Relaxed structures: I4/mmm Ba2SnO4(001) on P63/mmc MoTe2(0001)

3 cells of Ba2SnO4(001) on 5 of MoTe2(0001), with [1-10] along [1-100]; the film is strained by +4.8% and +0.8% in the plane and −1.6% along its normal. The learned potential PET-MAD placed the film on the substrate, for up to three pairs of terminations. DFT then relaxed up to 6 Å on each side of the interface, with the rest of the substrate held and the rest of the film rigid, and the same atoms of each slab alone.

The interface (18 Ba, 20 Mo, 36 O, 9 Sn and 40 Te atoms), relaxed in r2SCAN+rVV10:
123
Lattice="0 6.1415 0 -8.8645 -3.0708 0 0 0 60.48" pbc="T T F"
Te -7.097 -2.047 7.654
Te -5.324 1.024 7.654
Te -1.778 1.024 7.654
Te -3.551 4.094 7.654
Te -0.005 4.094 7.654
Mo -5.326 -1.023 9.443
Mo -7.099 2.048 9.443
Mo -3.553 2.048 9.443
Mo -0.007 2.048 9.443
Mo -1.78 5.119 9.443
Te -7.098 -2.047 11.237
Te -5.325 1.024 11.237
Te -1.779 1.024 11.237
Te -3.552 4.094 11.237
Te -0.006 4.094 11.237
Te -5.319 -1.024 14.715
Te -7.092 2.047 14.715
Te -3.546 2.047 14.715
Te 0 2.047 14.715
Te -1.773 5.118 14.715
Mo -7.092 -2.047 16.51
Mo -5.319 1.024 16.51
Mo -1.773 1.024 16.51
Mo -3.546 4.094 16.51
Mo 0 4.094 16.51
Te -5.319 -1.024 18.306
Te -7.092 2.047 18.306
Te -3.546 2.047 18.306
Te 0 2.047 18.306
Te -1.773 5.118 18.306
Te -7.092 -2.047 21.835
Te -5.319 1.024 21.835
Te -1.773 1.024 21.835
Te -3.546 4.094 21.835
Te 0 4.094 21.835
Mo -5.319 -1.024 23.63
Mo -7.092 2.047 23.63
Mo -3.546 2.047 23.63
Mo 0 2.047 23.63
Mo -1.773 5.118 23.63
Te -7.092 -2.047 25.425
Te -5.319 1.024 25.425
Te -1.773 1.024 25.425
Te -3.546 4.094 25.425
Te 0 4.094 25.425
Te -8.856 -1.109 28.947
Te -5.308 -1.107 28.939
Te -7.083 1.964 28.939
Te -3.538 1.964 28.939
Te -1.763 5.034 28.94
Mo -7.077 -2.135 30.736
Mo -8.855 0.943 30.736
Mo -5.311 0.94 30.733
Mo -1.772 0.937 30.736
Mo -3.536 4.009 30.734
Te -8.856 -1.125 32.519
Te -5.301 -1.098 32.529
Te -7.077 1.956 32.532
Te -3.547 1.971 32.53
Te -1.768 5.025 32.53
O -8.757 -2.8 35.742
O -5.803 0.39 35.743
O -2.846 3.428 35.742
Ba -2.847 0.333 35.894
Ba -8.757 0.402 35.891
Ba -5.8 3.38 35.894
O -7.28 -1.195 37.738
O -1.368 1.876 37.744
Sn -8.756 -2.725 37.758
O -4.327 -1.195 37.758
Sn -5.802 0.338 37.759
O -7.278 1.877 37.793
O -4.322 1.876 37.772
Sn -2.846 3.411 37.758
O -1.371 4.948 37.785
Ba -8.757 0.333 39.653
Ba -2.847 0.341 39.654
Ba -5.802 3.416 39.654
O -8.757 -2.704 39.8
O -5.802 0.32 39.801
O -2.846 3.404 39.8
O -8.757 0.337 42.24
O -2.847 0.337 42.24
O -5.802 3.408 42.24
Ba -8.757 -2.73 42.388
Ba -5.802 0.341 42.388
Ba -2.847 3.411 42.388
O -7.28 -1.195 44.284
O -4.325 -1.197 44.285
Sn -8.757 0.339 44.285
Sn -2.847 0.339 44.285
O -7.28 1.874 44.285
O -4.325 1.875 44.284
O -1.37 1.874 44.285
Sn -5.802 3.41 44.285
O -1.37 4.946 44.284
Ba -8.756 -2.731 46.18
Ba -5.801 0.34 46.18
Ba -2.846 3.411 46.18
O -8.757 0.338 46.33
O -2.848 0.337 46.33
O -5.802 3.408 46.33
O -8.757 -2.728 48.759
O -5.802 0.343 48.759
O -2.847 3.413 48.759
Ba -8.76 0.339 48.911
Ba -2.85 0.339 48.911
Ba -5.805 3.41 48.911
Sn -8.754 -2.729 50.803
O -7.279 -1.193 50.802
O -4.327 -1.197 50.8
Sn -5.8 0.341 50.803
O -7.282 1.873 50.8
O -4.324 1.877 50.802
O -1.372 1.873 50.8
Sn -2.845 3.412 50.803
O -1.37 4.948 50.802
Ba -8.753 0.339 52.685
Ba -2.843 0.339 52.685
Ba -5.798 3.41 52.685
O -8.758 -2.732 52.819
O -5.803 0.338 52.819
O -2.848 3.409 52.819

The strained slab of I4/mmm Ba2SnO4(001) alone (18 Ba, 36 O and 9 Sn atoms), relaxed in r2SCAN+rVV10:
63
Lattice="0 6.1415 0 -8.8645 -3.0708 0 0 0 30.24" pbc="T T F"
O -8.755 -2.831 6.579
O -5.808 0.28 6.58
O -2.857 3.49 6.579
Ba -2.854 0.259 6.728
Ba -8.754 0.374 6.729
Ba -5.806 3.418 6.731
Sn -8.761 -2.748 8.591
O -7.287 -1.218 8.592
O -4.331 -1.216 8.63
Sn -5.805 0.32 8.594
O -7.279 1.853 8.608
O -4.327 1.855 8.566
O -1.373 1.855 8.553
Sn -2.85 3.386 8.59
O -1.373 4.926 8.633
Ba -8.762 0.311 10.492
Ba -2.851 0.336 10.492
Ba -5.806 3.385 10.493
O -8.764 -2.724 10.634
O -5.804 0.333 10.636
O -2.848 3.343 10.633
O -8.761 0.318 13.075
O -2.851 0.318 13.075
O -5.806 3.388 13.075
Ba -8.76 -2.75 13.223
Ba -5.805 0.321 13.223
Ba -2.85 3.392 13.223
O -7.283 -1.215 15.119
O -4.328 -1.217 15.12
Sn -8.761 0.319 15.12
Sn -2.851 0.319 15.12
O -7.283 1.854 15.12
O -4.328 1.856 15.119
O -1.373 1.854 15.12
Sn -5.806 3.39 15.12
O -1.373 4.927 15.119
Ba -8.76 -2.75 17.015
Ba -5.805 0.321 17.015
Ba -2.85 3.391 17.015
O -8.761 0.318 17.164
O -2.851 0.318 17.164
O -5.806 3.389 17.164
O -8.76 -2.748 19.594
O -5.805 0.323 19.594
O -2.85 3.394 19.594
Ba -8.764 0.319 19.746
Ba -2.854 0.319 19.746
Ba -5.809 3.39 19.746
Sn -8.758 -2.749 21.638
O -7.283 -1.213 21.637
O -4.33 -1.217 21.635
Sn -5.803 0.322 21.638
O -7.285 1.854 21.635
O -4.328 1.858 21.637
O -1.376 1.854 21.635
Sn -2.848 3.392 21.638
O -1.373 4.929 21.637
Ba -8.756 0.319 23.52
Ba -2.846 0.319 23.52
Ba -5.801 3.39 23.52
O -8.761 -2.752 23.654
O -5.807 0.319 23.654
O -2.852 3.389 23.654
